Relaxed surfaces of Fe3Ir4 (C2/m)

Miller indices refer to the conventional cell with roughly a = 8.4 Å, b = 3.8 Å, c = 6.0 Å, beta = 98.1°. A slab's termination, or an adsorbate's site, needn't be the most stable one. Unless it was free, the lattice is the bulk crystal's, which may come from another functional.

A (31-1) slab (15 Fe and 20 Ir atoms, net moment 14.1 μB), relaxed in r2SCAN:
35
Lattice="6.9471 0 0 -3.3375 6.2082 0 0 0 23.0448" pbc="T T F"
Fe 5.7 0.284 7.207
Ir 1.225 1.176 7.199
Fe -0.719 2.958 7.175
Fe 1.797 3.832 7.203
Ir 4.329 4.718 7.248
Ir -0.115 5.677 7.2
Ir 3.785 2.054 7.255
Ir -0.366 1.475 9.343
Ir 2.166 2.37 9.326
Ir 0.178 4.127 9.298
Fe -1.717 5.924 9.338
Fe 4.1 0.559 9.374
Fe 4.656 3.24 9.379
Ir 2.724 5.022 9.357
Fe 0 0 11.522
Ir 2.465 0.885 11.524
Ir 5.013 1.775 11.539
Fe 0.565 2.672 11.491
Ir -1.403 4.433 11.506
Ir 1.145 5.324 11.521
Fe 3.044 3.536 11.554
Fe 5.326 0.284 13.707
Ir 0.885 1.187 13.688
Ir 3.432 2.082 13.747
Fe -1.047 2.968 13.666
Ir 1.444 3.838 13.719
Ir 3.975 4.733 13.702
Fe -0.49 5.649 13.671
Ir 3.724 0.531 15.845
Ir -0.719 1.49 15.796
Fe 1.812 2.377 15.842
Ir -0.176 4.154 15.79
Ir 2.384 5.032 15.845
Fe -2.09 5.924 15.838
Fe 4.328 3.25 15.87

A (112) slab (15 Fe and 20 Ir atoms, net moment 13.6 μB), relaxed in r2SCAN:
35
Lattice="4.5306 0 0 2.1959 9.5121 0 0 0 23.0771" pbc="T T F"
Fe 3.173 8.133 7.145
Fe 3.239 2.621 7.171
Ir 0.988 4.019 7.247
Fe 3.209 5.377 7.179
Ir 5.482 6.738 7.242
Ir 5.403 9.47 7.25
Ir 0.98 1.316 7.27
Ir 3.817 4.048 9.33
Ir 3.82 6.753 9.315
Ir 3.883 1.342 9.389
Fe 1.594 2.689 9.368
Fe 1.564 5.412 9.369
Ir 6.133 8.139 9.381
Fe 3.837 9.471 9.359
Fe 0 0 11.539
Ir 2.243 1.358 11.543
Fe 4.48 2.736 11.539
Ir 2.228 4.07 11.52
Fe 2.247 6.776 11.538
Ir 4.484 8.154 11.534
Ir 4.499 5.442 11.558
Fe 2.89 0.041 13.718
Ir 0.593 1.373 13.696
Fe 5.163 4.1 13.708
Ir 2.909 5.464 13.747
Fe 5.132 6.823 13.709
Ir 2.844 8.17 13.688
Ir 2.907 2.759 13.762
Ir 1.323 0.042 15.827
Ir 1.245 2.774 15.835
Ir 5.739 5.493 15.83
Ir 5.747 8.196 15.807
Fe 3.553 1.379 15.933
Fe 3.518 4.135 15.898
Fe 3.487 6.892 15.906

A (111) slab (24 Fe and 32 Ir atoms, net moment 21.1 μB), relaxed in r2SCAN:
56
Lattice="7.1813 0 0 -0.7408 9.0308 0 0 0 25.8862" pbc="T T F"
Fe 6.375 8.962 7.319
Ir 5.662 2.011 7.736
Ir 5.226 6.72 7.699
Fe 4.256 4.254 8.014
Fe 3.74 8.781 8.004
Ir 3.142 1.933 8.47
Ir 2.762 6.427 8.476
Ir 1.706 4.117 8.839
Ir 1.276 8.636 8.769
Fe 0.183 6.229 9.101
Fe 0.573 1.753 9.167
Ir 6.297 3.887 9.538
Ir 5.881 8.35 9.668
Fe 5.148 1.444 10.087
Fe 4.774 5.961 10.073
Ir 3.695 3.592 10.477
Ir 3.299 8.098 10.509
Fe 2.544 1.186 10.872
Fe 2.163 5.707 10.883
Ir 1.11 3.33 11.285
Ir 0.747 7.846 11.3
Ir -0.021 0.981 11.683
Ir -0.4 5.499 11.675
Fe 5.723 3.151 12.104
Fe 5.343 7.66 12.136
Ir 4.586 0.77 12.537
Ir 4.223 5.281 12.537
Fe 3.123 2.903 12.933
Fe 2.749 7.403 12.954
Ir 2.027 0.506 13.349
Ir 1.649 5.025 13.35
Fe 0.53 2.646 13.75
Fe 0.149 7.156 13.782
Ir 6.634 0.294 14.203
Ir 6.272 4.807 14.211
Ir 5.126 2.46 14.586
Ir 4.762 6.976 14.601
Fe 4.069 0.09 15.014
Fe 3.71 4.599 15.003
Ir 2.573 2.208 15.378
Ir 2.178 6.714 15.409
Fe 1.098 4.345 15.813
Fe 0.725 8.862 15.8
Ir -0.008 1.956 16.218
Ir -0.424 6.42 16.349
Fe 5.3 8.553 16.72
Fe 5.689 4.077 16.785
Ir 4.166 6.189 17.048
Ir 4.596 1.67 17.117
Ir 3.11 3.879 17.41
Ir 2.731 8.373 17.416
Fe 2.133 1.525 17.882
Fe 1.617 6.052 17.872
Ir 0.21 8.295 18.15
Ir 0.646 3.586 18.187
Fe 6.679 1.344 18.567
